Relaxed structures from a DFT study of atomic H adsorbed on Ru(0001) precovered with 2.9 tmm per nm²

They can include metastable forms and reference structures, such as a clean host or a free molecule. Learned potentials proposed many of the starting structures, and made any amorphous part.

A slab (C12H19Ru64), relaxed in rev-vdW-DF2 with the first 32 atoms held:
95
Lattice="10.8425 0 0 -5.4212 9.3898 0 0 0 22.5" pbc="T T F"
Ru 0 1.565 6
Ru 2.711 1.565 6
Ru 5.421 1.565 6
Ru 8.132 1.565 6
Ru -1.355 3.912 6
Ru 1.355 3.912 6
Ru 4.066 3.912 6
Ru 6.777 3.912 6
Ru -2.711 6.26 6
Ru 0 6.26 6
Ru 2.711 6.26 6
Ru 5.421 6.26 6
Ru -4.066 8.607 6
Ru -1.355 8.607 6
Ru 1.355 8.607 6
Ru 4.066 8.607 6
Ru 1.355 0.783 8.138
Ru 4.066 0.783 8.138
Ru 6.777 0.783 8.138
Ru 9.487 0.783 8.138
Ru 0 3.13 8.138
Ru 2.711 3.13 8.138
Ru 5.421 3.13 8.138
Ru 8.132 3.13 8.138
Ru -1.355 5.477 8.138
Ru 1.355 5.477 8.138
Ru 4.066 5.477 8.138
Ru 6.777 5.477 8.138
Ru -2.711 7.825 8.138
Ru 0 7.825 8.138
Ru 2.711 7.825 8.138
Ru 5.421 7.825 8.138
Ru 2.711 6.265 10.249
Ru -4.058 8.588 10.25
Ru -0.003 1.574 10.25
Ru 2.728 1.572 10.252
Ru 5.432 1.568 10.28
Ru 8.133 1.57 10.279
Ru -1.348 3.91 10.275
Ru 1.363 3.914 10.272
Ru 4.079 3.904 10.275
Ru 6.778 3.92 10.262
Ru -2.71 6.265 10.26
Ru 0.008 6.26 10.259
Ru 5.424 6.261 10.264
Ru -1.35 8.601 10.277
Ru 1.363 8.598 10.26
Ru 4.08 8.599 10.277
Ru 4.095 0.769 12.317
Ru 6.78 0.773 12.3
Ru 9.463 0.77 12.302
Ru 1.359 0.857 12.314
Ru -0.008 3.138 12.303
Ru 2.746 3.147 12.305
Ru -1.36 5.495 12.297
Ru 4.039 5.455 12.312
Ru 5.432 3.132 12.39
Ru 8.15 3.106 12.367
Ru 1.372 5.44 12.357
Ru 6.838 5.483 12.415
Ru -0.005 7.81 12.361
Ru 2.723 7.823 12.36
Ru -2.687 7.894 12.36
Ru 5.424 7.919 12.396
H 5.392 6.291 13.258
C -2.74 8.874 14.337
C 1.386 0.175 14.408
C 1.338 1.609 14.416
C 5.569 8.771 14.427
C 8.14 2.886 14.536
C 6.989 3.76 14.531
C 7.198 5.203 14.549
C 1.393 5.461 14.523
C 1.367 6.908 14.507
C 0.102 7.612 14.513
C 2.601 7.666 14.514
H 3.53 0.148 14.607
C 5.639 3.211 14.559
H 0.406 2.084 14.748
H 2.245 2.15 14.722
H 4.694 9.374 14.732
H -2.625 5.492 14.848
H 7.953 1.858 14.868
H 0.49 4.979 14.919
H 2.318 5.009 14.905
H -0.742 7.024 14.893
H 3.473 7.123 14.894
H -2.67 7.944 14.926
H 0.139 8.618 14.949
H 2.513 8.673 14.945
H 5.564 2.201 14.981
H -1.788 3.312 14.965
H 4.881 3.89 14.969
H 5.62 7.865 15.049
H 6.443 5.775 15.101

A slab (C12H19Ru64), relaxed in rev-vdW-DF2 with the first 32 atoms held:
95
Lattice="10.8425 0 0 -5.4212 9.3898 0 0 0 22.5" pbc="T T F"
Ru 0 1.565 6
Ru 2.711 1.565 6
Ru 5.421 1.565 6
Ru 8.132 1.565 6
Ru -1.355 3.912 6
Ru 1.355 3.912 6
Ru 4.066 3.912 6
Ru 6.777 3.912 6
Ru -2.711 6.26 6
Ru 0 6.26 6
Ru 2.711 6.26 6
Ru 5.421 6.26 6
Ru -4.066 8.607 6
Ru -1.355 8.607 6
Ru 1.355 8.607 6
Ru 4.066 8.607 6
Ru 1.355 0.783 8.138
Ru 4.066 0.783 8.138
Ru 6.777 0.783 8.138
Ru 9.487 0.783 8.138
Ru 0 3.13 8.138
Ru 2.711 3.13 8.138
Ru 5.421 3.13 8.138
Ru 8.132 3.13 8.138
Ru -1.355 5.477 8.138
Ru 1.355 5.477 8.138
Ru 4.066 5.477 8.138
Ru 6.777 5.477 8.138
Ru -2.711 7.825 8.138
Ru 0 7.825 8.138
Ru 2.711 7.825 8.138
Ru 5.421 7.825 8.138
Ru 1.343 8.61 10.249
Ru 0.015 1.558 10.278
Ru 2.724 1.561 10.262
Ru 5.429 1.562 10.263
Ru 8.128 1.56 10.277
Ru -1.357 3.914 10.261
Ru 1.365 3.901 10.275
Ru 4.064 3.908 10.271
Ru 6.789 3.908 10.251
Ru 2.717 6.242 10.252
Ru -2.702 6.252 10.26
Ru 0.001 6.262 10.277
Ru 5.429 6.253 10.272
Ru -4.061 8.605 10.277
Ru -1.339 8.604 10.26
Ru 4.085 8.606 10.252
Ru 9.492 0.814 12.305
Ru 0.001 3.133 12.295
Ru 5.42 3.165 12.313
Ru 1.336 5.448 12.31
Ru 4.065 5.441 12.306
Ru -2.689 7.822 12.298
Ru 2.776 7.786 12.315
Ru 5.438 7.825 12.303
Ru 4.045 0.729 12.413
Ru 6.864 0.742 12.39
Ru 1.332 0.777 12.373
Ru 2.716 3.123 12.387
Ru 8.136 3.124 12.363
Ru -1.352 5.49 12.365
Ru 6.744 5.484 12.355
Ru 0.056 7.776 12.367
H 5.483 1.576 13.261
C 7.585 0.217 14.405
C 0.888 7.418 14.376
C 3.408 7.413 14.421
C 2.169 8.137 14.412
C 3.623 0.564 14.549
C 1.148 0.915 14.542
C 2.482 1.47 14.532
C 8.065 3.321 14.517
C 8.023 4.768 14.508
C -1.578 5.513 14.514
C 6.755 5.465 14.522
C 2.689 2.913 14.556
H 8.574 0.638 14.674
H 0.992 6.358 14.676
H 3.384 6.36 14.735
H 4.309 7.95 14.745
H -2.06 8.928 14.85
H 0.354 1.597 14.87
H 7.157 2.838 14.895
H 5.903 4.889 14.906
H -1.664 6.54 14.888
H 6.786 6.489 14.917
H 6.816 0.675 15.044
H 8.98 2.896 14.95
H 3.66 3.225 14.961
H 1.857 3.489 14.98
H -0.725 4.978 14.952
H 0.077 7.888 14.955
H -4.367 9.303 14.975
H 4.5 0.93 15.095

A slab (C12H19Ru64), relaxed in rev-vdW-DF2 with the first 32 atoms held:
95
Lattice="10.8425 0 0 -5.4212 9.3898 0 0 0 22.5" pbc="T T F"
Ru 0 1.565 6
Ru 2.711 1.565 6
Ru 5.421 1.565 6
Ru 8.132 1.565 6
Ru -1.355 3.912 6
Ru 1.355 3.912 6
Ru 4.066 3.912 6
Ru 6.777 3.912 6
Ru -2.711 6.26 6
Ru 0 6.26 6
Ru 2.711 6.26 6
Ru 5.421 6.26 6
Ru -4.066 8.607 6
Ru -1.355 8.607 6
Ru 1.355 8.607 6
Ru 4.066 8.607 6
Ru 1.355 0.783 8.138
Ru 4.066 0.783 8.138
Ru 6.777 0.783 8.138
Ru 9.487 0.783 8.138
Ru 0 3.13 8.138
Ru 2.711 3.13 8.138
Ru 5.421 3.13 8.138
Ru 8.132 3.13 8.138
Ru -1.355 5.477 8.138
Ru 1.355 5.477 8.138
Ru 4.066 5.477 8.138
Ru 6.777 5.477 8.138
Ru -2.711 7.825 8.138
Ru 0 7.825 8.138
Ru 2.711 7.825 8.138
Ru 5.421 7.825 8.138
Ru 5.424 6.257 10.246
Ru -4.048 8.597 10.25
Ru 0.003 1.564 10.258
Ru 2.731 1.556 10.255
Ru 5.425 1.567 10.272
Ru 8.137 1.55 10.257
Ru -1.341 3.908 10.271
Ru 1.363 3.911 10.282
Ru 4.083 3.897 10.255
Ru 6.771 3.917 10.258
Ru -2.708 6.263 10.277
Ru 0.01 6.258 10.281
Ru 2.705 6.257 10.252
Ru -1.345 8.602 10.273
Ru 1.36 8.59 10.265
Ru 4.073 8.602 10.273
Ru 1.311 0.811 12.332
Ru 6.763 0.759 12.295
Ru 9.486 0.767 12.292
Ru 0.018 3.137 12.298
Ru 2.746 3.139 12.3
Ru 8.186 3.067 12.339
Ru -1.377 5.489 12.329
Ru 4.094 5.455 12.307
Ru 5.428 7.805 12.305
Ru 4.061 0.824 12.371
Ru 5.471 3.124 12.392
Ru 1.403 5.445 12.364
Ru 6.846 5.483 12.395
Ru 0.013 7.812 12.379
Ru 2.751 7.828 12.362
Ru -2.734 7.857 12.378
H 5.42 6.202 13.391
C 7.778 5.049 14.318
C 7.501 3.607 14.434
C 2.354 0.291 14.486
C 1.098 0.988 14.494
C 3.602 1.045 14.477
C 8.599 2.689 14.485
C 6.107 3.145 14.5
H -1.972 5.269 14.472
C 1.617 5.506 14.521
C 1.558 6.954 14.505
C 0.263 7.611 14.515
C 2.755 7.766 14.531
C -3.049 8.225 14.503
H 8.397 1.67 14.831
H 1.123 2.031 14.834
H 3.479 2.099 14.774
H -1.271 3.081 14.807
H -4.003 7.79 14.831
H 0.228 0.429 14.857
H 6.006 2.144 14.941
H 2.571 5.076 14.854
H -0.534 6.985 14.931
H 3.66 7.276 14.904
H 2.614 8.772 14.945
H 4.429 0.58 15.022
H 5.419 3.861 14.972
H 0.75 5.01 14.977
H 7.213 5.704 14.995
H -2.199 7.784 15.031
H 0.28 8.611 14.964

A slab (C12H19Ru64), relaxed in rev-vdW-DF2 with the first 32 atoms held:
95
Lattice="10.8425 0 0 -5.4212 9.3898 0 0 0 22.5" pbc="T T F"
Ru 0 1.565 6
Ru 2.711 1.565 6
Ru 5.421 1.565 6
Ru 8.132 1.565 6
Ru -1.355 3.912 6
Ru 1.355 3.912 6
Ru 4.066 3.912 6
Ru 6.777 3.912 6
Ru -2.711 6.26 6
Ru 0 6.26 6
Ru 2.711 6.26 6
Ru 5.421 6.26 6
Ru -4.066 8.607 6
Ru -1.355 8.607 6
Ru 1.355 8.607 6
Ru 4.066 8.607 6
Ru 1.355 0.783 8.138
Ru 4.066 0.783 8.138
Ru 6.777 0.783 8.138
Ru 9.487 0.783 8.138
Ru 0 3.13 8.138
Ru 2.711 3.13 8.138
Ru 5.421 3.13 8.138
Ru 8.132 3.13 8.138
Ru -1.355 5.477 8.138
Ru 1.355 5.477 8.138
Ru 4.066 5.477 8.138
Ru 6.777 5.477 8.138
Ru -2.711 7.825 8.138
Ru 0 7.825 8.138
Ru 2.711 7.825 8.138
Ru 5.421 7.825 8.138
Ru 2.728 1.572 10.248
Ru -4.067 8.589 10.245
Ru -0.009 1.567 10.255
Ru 5.42 1.559 10.268
Ru 8.14 1.571 10.272
Ru -1.357 3.91 10.281
Ru 1.363 3.913 10.277
Ru 4.069 3.904 10.257
Ru 6.774 3.901 10.262
Ru -2.711 6.248 10.277
Ru 0.01 6.26 10.261
Ru 2.709 6.26 10.26
Ru 5.424 6.256 10.276
Ru -1.351 8.615 10.279
Ru 1.356 8.6 10.25
Ru 4.066 8.604 10.272
Ru 1.293 0.734 12.309
Ru 6.805 0.77 12.312
Ru 9.459 0.803 12.306
Ru 0.013 3.16 12.33
Ru -1.348 5.48 12.3
Ru 4.054 5.46 12.298
Ru -2.692 7.8 12.298
Ru 5.416 7.807 12.299
Ru 3.979 0.74 12.405
Ru 2.642 3.116 12.352
Ru 8.128 3.134 12.385
Ru 5.386 3.18 12.418
Ru 1.373 5.485 12.365
Ru 6.789 5.502 12.369
Ru -0.009 7.834 12.359
Ru 2.732 7.863 12.356
H 5.413 1.51 13.264
C 1.711 2.601 14.286
C 0.628 0.337 14.404
C 1.82 1.137 14.4
C 3.152 0.517 14.45
H 0.681 2.966 14.529
C 6.794 4.177 14.529
C 6.979 5.61 14.538
C 1.492 5.695 14.513
C 1.445 7.142 14.509
C 0.162 7.812 14.519
C 2.675 7.905 14.521
C 7.942 3.279 14.553
C 5.439 3.639 14.55
H -0.313 0.827 14.694
H -4.71 8.689 14.754
H -2.308 8.859 14.79
H 2.427 3.18 14.893
H 4.681 4.376 14.852
H 2.434 5.278 14.89
H -2.878 5.959 14.872
H -0.659 7.218 14.942
H 3.549 7.381 14.928
H 0.177 8.839 14.898
H 2.586 8.934 14.894
H 3.885 1.078 15.049
H 7.729 2.283 14.962
H -1.987 3.715 14.978
H 0.613 5.208 14.956
H 6.154 6.191 14.966
H 5.323 2.699 15.102
